Relaxed structures: P63/mmc C(0001) on I-42d CaGeN2(110)

15 cells of C(0001) on 3 of CaGeN2(110), with [11-20] along [1-10]; the film is strained by +4.3% and −0.3% in the plane and +0.4% along its normal. The learned potential PET-MAD placed the film on the substrate, for up to three pairs of terminations. DFT then relaxed up to 6 Å on each side of the interface, with the rest of the substrate held and the rest of the film rigid, and the same atoms of each slab alone.

The strained slab of P63/mmc C(0001) alone (C120), relaxed in r2SCAN+rVV10:
120
Lattice="-5.6585 5.2024 0 -4.3451 -10.4047 0 0 0 24" pbc="T T F"
C -4.51 -9.559 6.968
C -6.402 -7.82 6.968
C -4.02 -7.126 6.968
C -5.437 -6.778 6.969
C -8.283 -6.082 6.968
C -3.058 -6.081 6.968
C -5.906 -5.395 6.968
C -7.321 -5.036 6.969
C -3.53 -4.699 6.968
C -4.946 -4.348 6.968
C -7.794 -3.655 6.968
C -2.568 -3.653 6.969
C -9.211 -3.307 6.969
C -5.414 -2.965 6.968
C -6.83 -2.612 6.968
C -3.033 -2.269 6.968
C -4.45 -1.92 6.969
C -0.661 -1.582 6.968
C -7.301 -1.23 6.968
C -2.075 -1.221 6.969
C -4.924 -0.539 6.968
C -6.339 -0.184 6.968
C -2.543 0.162 6.968
C -3.961 0.505 6.968
C -6.811 1.198 6.968
C -1.579 1.205 6.968
C -4.428 1.888 6.968
C -5.844 2.24 6.969
C -3.472 2.939 6.968
C -5.356 4.665 6.969
C -4.957 -8.191 10.366
C -5.425 -6.808 10.368
C -6.84 -6.455 10.365
C -3.046 -6.112 10.367
C -4.463 -5.762 10.367
C -7.313 -5.073 10.366
C -8.729 -4.721 10.368
C -4.933 -4.38 10.365
C -6.349 -4.029 10.365
C -2.554 -3.684 10.367
C -9.198 -3.339 10.367
C -3.97 -3.335 10.365
C -6.821 -2.648 10.367
C -1.592 -2.639 10.367
C -8.236 -2.292 10.366
C -4.445 -1.954 10.366
C -5.86 -1.602 10.368
C -2.066 -1.259 10.366
C -3.482 -0.909 10.366
C -6.326 -0.218 10.367
C -1.103 -0.213 10.366
C -7.742 0.136 10.366
C -3.95 0.473 10.367
C -5.365 0.829 10.366
C -1.575 1.169 10.366
C -2.99 1.521 10.367
C -5.834 2.212 10.366
C -3.457 2.904 10.366
C -4.873 3.258 10.365
C -5.346 4.639 10.367
C -4.521 -9.588 13.747
C -6.407 -7.853 13.747
C -4.029 -7.16 13.747
C -5.447 -6.809 13.747
C -8.294 -6.119 13.747
C -3.069 -6.115 13.747
C -5.916 -5.426 13.747
C -7.333 -5.075 13.747
C -3.538 -4.732 13.747
C -4.955 -4.381 13.747
C -7.802 -3.692 13.747
C -2.577 -3.688 13.747
C -9.219 -3.341 13.747
C -5.424 -2.998 13.747
C -6.841 -2.647 13.747
C -3.046 -2.304 13.747
C -4.463 -1.953 13.747
C -7.31 -1.264 13.747
C -2.085 -1.26 13.747
C -4.932 -0.57 13.747
C -6.349 -0.219 13.747
C -2.554 0.124 13.747
C -3.972 0.474 13.747
C -6.818 1.164 13.747
C -1.594 1.168 13.747
C -4.44 1.858 13.747
C -5.858 2.209 13.747
C -3.48 2.902 13.747
C -6.326 3.592 13.747
C -5.366 4.636 13.747
C -4.912 -8.1 17.3
C -5.381 -6.717 17.299
C -6.798 -6.366 17.3
C -3.003 -6.023 17.299
C -4.42 -5.672 17.3
C -7.267 -4.982 17.299
C -8.685 -4.632 17.3
C -4.889 -4.289 17.299
C -6.307 -3.938 17.3
C -2.511 -3.595 17.299
C -9.153 -3.248 17.299
C -3.929 -3.244 17.3
C -6.775 -2.555 17.299
C -1.551 -2.551 17.3
C -8.193 -2.204 17.3
C -4.397 -1.861 17.299
C -5.815 -1.51 17.3
C -2.019 -1.167 17.299
C -3.437 -0.817 17.3
C -6.283 -0.127 17.299
C -1.059 -0.123 17.3
C -7.701 0.224 17.3
C -3.906 0.567 17.299
C -5.323 0.918 17.3
C -1.528 1.26 17.299
C -2.945 1.611 17.3
C -5.792 2.301 17.299
C -3.414 2.994 17.299
C -4.831 3.345 17.3
C -5.3 4.729 17.299
